Relaxed surfaces of Hf2V2O9 (Cmce)

Miller indices refer to the conventional cell with roughly a = 6.7 Å, b = 9.1 Å, c = 12.0 Å. A slab's termination, or an adsorbate's site, needn't be the most stable one. Unless it was free, the lattice is the bulk crystal's, which may come from another functional.

A (100) slab (16 Hf, 72 O and 16 V atoms), relaxed in r2SCAN:
104
Lattice="8.9794 0 0 0 12.3121 0 0 0 27.6844" pbc="T T F"
O 2.69 0.772 7.548
O 7.18 5.384 7.548
O 1.8 6.928 7.548
O 6.289 11.54 7.548
O 7.638 2.636 8.466
O 3.148 3.521 8.466
O 5.831 8.792 8.466
O 1.342 9.677 8.466
V 3.473 1.828 8.64
V 7.962 4.328 8.64
V 1.017 7.984 8.64
V 5.507 10.484 8.64
O 0 0 8.666
O 5.116 1.518 8.731
O 0.627 4.638 8.731
O 4.49 6.156 8.666
O 8.353 7.674 8.731
O 3.863 10.794 8.731
Hf 7.135 0.659 8.835
Hf 2.646 5.497 8.835
Hf 6.334 6.815 8.835
Hf 1.844 11.653 8.835
O 2.703 1.062 10.035
O 7.192 5.094 10.035
O 1.787 7.218 10.035
O 6.277 11.25 10.035
O 7.232 1.035 10.886
O 2.742 5.121 10.886
O 6.238 7.191 10.886
O 1.748 11.277 10.886
Hf 2.664 0.637 12.128
Hf 7.153 5.519 12.128
Hf 1.826 6.793 12.128
Hf 6.316 11.675 12.128
O 4.49 0 12.153
O 0.7 1.506 12.184
V 8.059 1.882 12.176
O 3.323 2.62 12.187
O 7.812 3.536 12.187
V 3.569 4.274 12.176
O 5.19 4.65 12.184
O 0 6.156 12.153
O 3.79 7.662 12.184
V 5.41 8.038 12.176
O 1.167 8.776 12.187
O 5.657 9.692 12.187
V 0.92 10.43 12.176
O 8.279 10.806 12.184
O 7.213 1.02 13.415
O 2.723 5.136 13.415
O 6.256 7.176 13.415
O 1.767 11.292 13.415
O 2.723 1.02 14.269
O 7.213 5.136 14.269
O 1.767 7.176 14.269
O 6.256 11.292 14.269
O 0 0 15.531
O 5.19 1.506 15.5
V 3.569 1.882 15.509
O 7.812 2.62 15.498
O 3.323 3.536 15.498
V 8.059 4.274 15.509
O 0.7 4.65 15.5
O 4.49 6.156 15.531
O 8.279 7.662 15.5
V 0.92 8.038 15.509
O 5.657 8.776 15.498
O 1.167 9.692 15.498
V 5.41 10.43 15.509
O 3.79 10.806 15.5
Hf 7.153 0.637 15.556
Hf 2.664 5.519 15.556
Hf 6.316 6.793 15.556
Hf 1.826 11.675 15.556
O 2.742 1.035 16.798
O 7.232 5.121 16.798
O 1.748 7.191 16.798
O 6.238 11.277 16.798
O 7.192 1.062 17.65
O 2.703 5.094 17.65
O 6.277 7.218 17.65
O 1.787 11.25 17.65
Hf 2.646 0.659 18.849
Hf 7.135 5.497 18.849
Hf 1.844 6.815 18.849
Hf 6.334 11.653 18.849
O 4.49 0 19.018
O 0.627 1.518 18.954
V 7.962 1.828 19.044
V 3.473 4.328 19.044
O 5.116 4.638 18.954
O 0 6.156 19.018
O 3.863 7.674 18.954
V 5.507 7.984 19.044
V 1.017 10.484 19.044
O 8.353 10.794 18.954
O 3.148 2.636 19.219
O 7.638 3.521 19.219
O 1.342 8.792 19.219
O 5.831 9.677 19.219
O 7.18 0.772 20.137
O 2.69 5.384 20.137
O 6.289 6.928 20.137
O 1.8 11.54 20.137

A (201) slab (16 Hf, 72 O and 16 V atoms), relaxed in r2SCAN:
104
Lattice="8.9794 0 0 4.4897 12.7692 0 0 0 29.4048" pbc="T T F"
O 10.149 10.007 7.588
O 10.621 12.714 7.561
O 2.808 1.453 8.121
V 9.726 11.377 8.249
O 7.942 11.489 8.314
O 0.009 0.009 8.723
Hf 6.428 12.571 9.007
Hf 7.153 0.659 9.155
O 7.194 5.489 9.287
O 7.759 2.639 9.374
O 5.22 1.694 9.538
V 3.607 2.069 9.487
O 3.292 3.719 9.698
O 10.734 7.066 9.719
O 10.602 11.62 9.83
V 8.022 4.197 10.044
O 9.659 4.507 10.23
O 2.717 0.927 10.572
Hf 2.638 5.412 10.615
O 4.479 6.067 10.607
O 6.275 11.356 10.707
Hf 6.359 6.463 10.93
O 8.263 7.419 11.039
V 9.911 7.728 11.054
O 5.781 8.505 11.107
O 7.345 0.433 11.251
O 10.227 9.366 11.367
O 7.22 4.526 11.593
V 5.473 10.077 11.63
O 3.846 10.414 11.736
Hf 10.815 11.246 11.901
O 10.708 6.636 12.196
O 9.001 11.896 12.215
Hf 7.183 12.515 12.412
O 2.755 4.403 12.45
O 0.731 0.561 12.709
V 8.08 0.894 12.759
O 6.26 6.278 13.006
O 3.346 1.638 13.053
O 6.267 10.514 13.106
O 7.791 2.474 13.255
V 3.572 3.241 13.467
O 5.189 3.597 13.594
O 11.709 12.479 13.679
Hf 7.173 4.392 13.761
O 8.99 5.019 13.948
O 10.745 10.27 13.904
Hf 10.801 5.679 14.119
O 3.798 6.455 14.36
V 5.423 6.814 14.456
O 7.198 12.258 14.52
O 10.148 7.565 14.654
O 5.659 8.447 14.75
O 2.708 3.753 14.885
V 9.912 9.197 14.949
O 8.287 9.556 15.045
Hf 6.312 10.332 15.286
O 6.255 5.741 15.501
O 4.501 10.992 15.457
Hf 11.663 11.62 15.644
O 7.219 3.532 15.726
O 9.679 12.414 15.811
V 3.572 0.001 15.938
O 7.791 0.768 16.15
O 10.757 5.497 16.299
O 3.346 1.604 16.352
O 10.75 9.734 16.399
V 8.08 2.348 16.646
O 9.711 2.681 16.695
Hf 2.694 3.496 16.993
O 7.244 11.608 16.955
O 4.512 4.115 17.19
O 6.218 9.376 17.209
Hf 6.325 4.765 17.504
O 8.336 5.597 17.668
V 9.963 5.935 17.775
O 11.71 11.485 17.812
O 5.737 6.645 18.038
O 7.345 2.809 18.154
O 10.271 7.506 18.297
V 5.422 8.283 18.351
O 3.774 8.593 18.365
Hf 10.848 9.549 18.475
O 1.786 4.655 18.698
O 2.717 2.315 18.833
O 8.969 9.945 18.798
Hf 7.127 10.6 18.79
O 5.17 11.504 19.175
V 12.512 11.814 19.361
O 6.112 4.391 19.574
O 6.244 8.945 19.686
O 7.781 12.292 19.707
V 3.607 1.173 19.918
O 5.22 1.548 19.867
O 7.759 0.603 20.031
O 11.684 10.522 20.118
Hf 7.153 2.583 20.25
Hf 1.938 3.44 20.398
O 8.989 3.233 20.682
O 3.452 4.523 21.091
V 5.237 4.635 21.156
O 2.808 1.789 21.284
O 6.132 3.298 21.844
O 5.66 6.004 21.817
